Relaxed crystal structures

Nb2Si2AsP (Pmma), relaxed in r2SCAN:
{"group": "Pmma", "cell": {"a": 4.904, "b": 4.903, "c": 7.837}, "sites": [["Nb", "2e", 0.25, 0, 0.2608], ["Nb", "2f", 0.25, 0.5, 0.7428], ["Si", "4g", 0, 0.2496, 0], ["P", "2e", 0.25, 0, 0.6139], ["As", "2f", 0.25, 0.5, 0.3912]]}

Nb2SiP3 (P-4m2), relaxed in r2SCAN:
{"group": "P-4m2", "cell": {"a": 3.434, "c": 7.667}, "sites": [["Nb", "2g", 0, 0.5, 0.2604], ["Si", "1a", 0, 0, 0], ["P", "1b", 0.5, 0.5, 0], ["P", "2g", 0, 0.5, 0.6074]]}

Nb2SiP2 (Pmmn), relaxed in r2SCAN:
{"group": "Pmmn", "origin": 2, "cell": {"a": 3.393, "b": 3.398, "c": 13.449}, "sites": [["Nb", "2b", 0.25, 0.75, 0.1525], ["Nb", "2a", 0.25, 0.25, 0.3662], ["Si", "2a", 0.25, 0.25, -0.0008], ["P", "2b", 0.25, 0.75, 0.7746], ["P", "2a", 0.25, 0.25, 0.5602]]}

Nb4Si3P5 (P-42m), relaxed in r2SCAN:
{"group": "P-42m", "cell": {"a": 4.853, "c": 7.699}, "sites": [["Nb", "4n", 0.2482, 0.2482, 0.2624], ["P", "1a", 0, 0, 0], ["Si", "1d", 0.5, 0.5, 0], ["Si", "2e", 0.5, 0, 0], ["P", "4n", 0.2516, 0.2516, 0.6081]]}

Nb2GaSi3 (C2), relaxed in r2SCAN:
{"group": "C2", "cell": {"a": 4.895, "b": 8.416, "c": 4.995, "beta": 119.01}, "sites": [["Nb", "2a", 0, 0, 0], ["Nb", "2b", 0, 0.7468, 0.5], ["Ga", "2a", 0, 0.3404, 0], ["Si", "2a", 0, 0.6594, 0], ["Si", "2b", 0, 0.0917, 0.5], ["Si", "2b", 0, 0.4063, 0.5]]}

NbSiP (Pnma), relaxed in r2SCAN:
{"group": "Pnma", "cell": {"a": 6.184, "b": 3.392, "c": 8.625}, "sites": [["Nb", "4c", 0.2333, 0.25, 0.3318], ["P", "4c", 0.0982, 0.25, 0.634], ["Si", "4c", 0.1255, 0.25, 0.0391]]}

NbSiP (C2/m), relaxed in r2SCAN:
{"group": "C2/m", "cell": {"a": 8.731, "b": 3.216, "c": 7.776, "beta": 112.88}, "sites": [["Nb", "4i", 0.1397, 0, 0.1839], ["P", "4i", 0.3894, 0, 0.0885], ["Si", "4i", 0.1576, 0, 0.5467]]}

NbSiP (C2/m), relaxed in r2SCAN:
{"group": "C2/m", "cell": {"a": 9.078, "b": 3.371, "c": 6.713, "beta": 113.64}, "sites": [["Nb", "4i", 0.1929, 0, 0.1828], ["Si", "4i", 0.4618, 0, 0.1534], ["P", "4i", 0.1302, 0, 0.5306]]}
